Relaxed surfaces of Sc5O (C2/c)

Miller indices refer to the conventional cell with roughly a = 8.6 Å, b = 7.7 Å, c = 8.5 Å, beta = 119.2°. A slab's termination, or an adsorbate's site, needn't be the most stable one. Unless it was free, the lattice is the bulk crystal's, which may come from another functional.

A (201) slab (8 O and 40 Sc atoms, net moment 8.6 μB), relaxed in r2SCAN with the first 18 atoms held:
48
Lattice="7.7012 0 0 -3.8506 11.1986 0 0 0 25.6744" pbc="T T F"
Sc 5.487 2.073 10.949
O 0 1.516 11.042
Sc 2.214 0.959 11.136
Sc 4.366 8.072 11.703
Sc 0.473 3.508 11.751
Sc 0.515 10.143 11.799
Sc 2.214 6.058 12.367
O 0 5.501 12.46
Sc 5.487 4.944 12.553
Sc 7.186 0.859 13.121
Sc 3.336 2.93 13.217
Sc -0.473 7.494 13.169
Sc -2.214 10.044 13.785
O 0 9.487 13.878
Sc 2.214 8.93 13.971
Sc 0.515 4.844 14.539
Sc 4.324 0.281 14.587
Sc 4.366 6.916 14.635
Sc -0.419 7.566 7.535
Sc 3.647 9.486 7.746
Sc 3.205 2.54 8.008
O 3.668 4.676 8.303
Sc 5.767 4.059 8.41
Sc 1.522 5.109 8.369
Sc 0.943 11.136 8.709
Sc 0.219 1.819 8.894
Sc 4.303 6.694 8.861
Sc -1.578 9.332 9.615
O 3.943 8.715 9.662
Sc 1.699 8.124 9.754
Sc -0.575 6.155 10.323
Sc 3.37 4.16 10.465
Sc 3.351 10.642 10.509
Sc 5.995 2.901 15.045
Sc 1.676 1.695 15.31
O 3.841 2.273 15.297
Sc -0.56 8.92 15.986
Sc 3.369 4.274 16.057
Sc 3.228 11.094 16.076
Sc 1.738 6.854 16.586
Sc -1.562 5.711 16.67
O 3.929 6.211 16.71
Sc 4.397 1.608 17.301
Sc 4.291 8.237 17.303
Sc 0.326 3.213 17.361
Sc -2.101 11.039 17.896
O 3.711 10.086 17.951
Sc 1.602 9.76 18.096

A (111) slab (12 O and 60 Sc atoms, net moment 6.6 μB), relaxed in r2SCAN with the first 26 atoms held:
72
Lattice="11.4405 0 0 2.0921 11.3474 0 0 0 26.2024" pbc="T T F"
O 11.477 4.941 11.217
O 12.523 10.615 11.217
Sc 2.76 1.118 11.685
Sc 3.806 6.792 11.685
Sc 1.919 4.136 11.928
Sc 2.965 9.809 11.928
Sc 5.02 3.603 12.032
Sc 6.066 9.276 12.032
Sc 10.351 3.283 12.314
Sc 11.397 8.956 12.314
Sc 10.142 0.384 13.138
O 3.164 2.806 13.101
Sc 7.628 5.228 13.064
Sc 11.188 6.057 13.138
O 4.21 8.479 13.101
Sc 8.674 10.901 13.064
Sc 7.418 2.329 13.888
Sc 8.464 8.002 13.888
Sc 1.309 2.009 14.17
Sc 2.355 7.682 14.17
Sc 4.41 1.476 14.274
Sc 5.456 7.149 14.274
Sc 3.569 4.493 14.518
Sc 4.615 10.167 14.518
O 6.293 0.67 14.985
O 7.339 6.344 14.985
O 5.255 9.036 7.882
Sc 6.174 2.684 7.993
Sc 7.049 8.17 8.003
Sc 9.213 1.924 8.145
Sc 8.332 5.196 8.187
Sc 10.257 7.659 8.162
Sc 9.186 10.936 8.163
Sc 3.856 7.991 8.835
Sc 2.897 2.332 8.99
Sc 12.379 9.756 9.243
Sc 5.444 10.55 9.203
O 7.38 1.477 9.311
Sc 11.344 4.086 9.259
O 8.425 7.117 9.314
Sc 4.285 4.837 9.367
Sc 11.51 1.05 10.279
Sc 12.554 6.749 10.281
Sc 5.525 0.94 10.483
Sc 7.785 3.317 10.531
Sc 6.592 6.468 10.5
Sc 8.728 9.021 10.49
Sc 8.551 0.329 10.705
Sc 9.622 6.058 10.74
Sc 9.219 5.283 15.497
Sc 10.24 10.901 15.463
Sc 9.985 2.295 15.672
Sc 12.244 4.672 15.72
Sc 11.134 7.937 15.713
Sc 13.269 10.491 15.702
Sc 6.259 4.562 15.923
Sc 7.307 10.21 15.922
Sc 2.044 0.774 16.835
Sc 6.425 1.525 16.943
O 10.39 4.135 16.892
O 11.437 9.842 16.888
Sc 2.977 6.409 16.999
Sc 7.482 7.203 16.96
Sc 3.432 3.28 17.212
Sc 4.565 8.968 17.367
Sc 9.437 0.416 18.016
Sc 10.675 6.023 18.039
Sc 9.605 9.3 18.04
Sc 8.556 3.687 18.058
Sc 11.596 2.928 18.21
Sc 12.813 8.789 18.199
O 3.166 7.923 18.32
